Relaxed crystal structures

CdBeBr4 (P-42c), relaxed in HSE06:
{"group": "P-42c", "cell": {"a": 6.07, "c": 10.38}, "sites": [["Cd", "2e", 0, 0, 0], ["Be", "2b", 0.5, 0, 0.25], ["Br", "8n", 0.2208, 0.2955, 0.6337]]}

CuGaBr4 (P-42c), relaxed in HSE06:
{"group": "P-42c", "cell": {"a": 5.977, "c": 10.603}, "sites": [["Cu", "2e", 0, 0, 0], ["Ga", "2b", 0.5, 0, 0.25], ["Br", "8n", 0.2286, 0.2709, 0.6238]]}

CuGaCl4 (P-42c), relaxed in HSE06:
{"group": "P-42c", "cell": {"a": 5.672, "c": 10.102}, "sites": [["Cu", "2e", 0, 0, 0], ["Ga", "2b", 0.5, 0, 0.25], ["Cl", "8n", 0.2222, 0.2735, 0.6255]]}

AgAlCl4 (P-42c), relaxed in HSE06:
{"group": "P-42c", "cell": {"a": 6.073, "c": 10.5}, "sites": [["Ag", "2e", 0, 0, 0], ["Al", "2b", 0.5, 0, 0.25], ["Cl", "8n", 0.2109, 0.298, 0.6342]]}

LiTlCl4 (P-42c), relaxed in HSE06:
{"group": "P-42c", "cell": {"a": 5.876, "c": 10.827}, "sites": [["Tl", "2e", 0, 0, 0], ["Li", "2b", 0.5, 0, 0.25], ["Cl", "8n", 0.2304, 0.2574, 0.6261]]}

LiAuBr4 (P-42c), relaxed in HSE06:
{"group": "P-42c", "cell": {"a": 7.153, "c": 7.621}, "sites": [["Au", "2e", 0, 0, 0], ["Li", "2b", 0.5, 0, 0.25], ["Br", "8n", 0.1696, 0.2962, 0.5079]]}

NaAuBr4 (P-42c), relaxed in HSE06:
{"group": "P-42c", "cell": {"a": 7.316, "c": 8.152}, "sites": [["Au", "2e", 0, 0, 0], ["Na", "2b", 0.5, 0, 0.25], ["Br", "8n", 0.1877, 0.2754, 0.4954]]}

MgPtBr4 (P-42c), relaxed in HSE06:
{"group": "P-42c", "cell": {"a": 7.176, "c": 7.153}, "sites": [["Pt", "2e", 0, 0, 0], ["Mg", "2b", 0.5, 0, 0.25], ["Br", "8n", 0.1678, 0.2971, 0.5083]]}
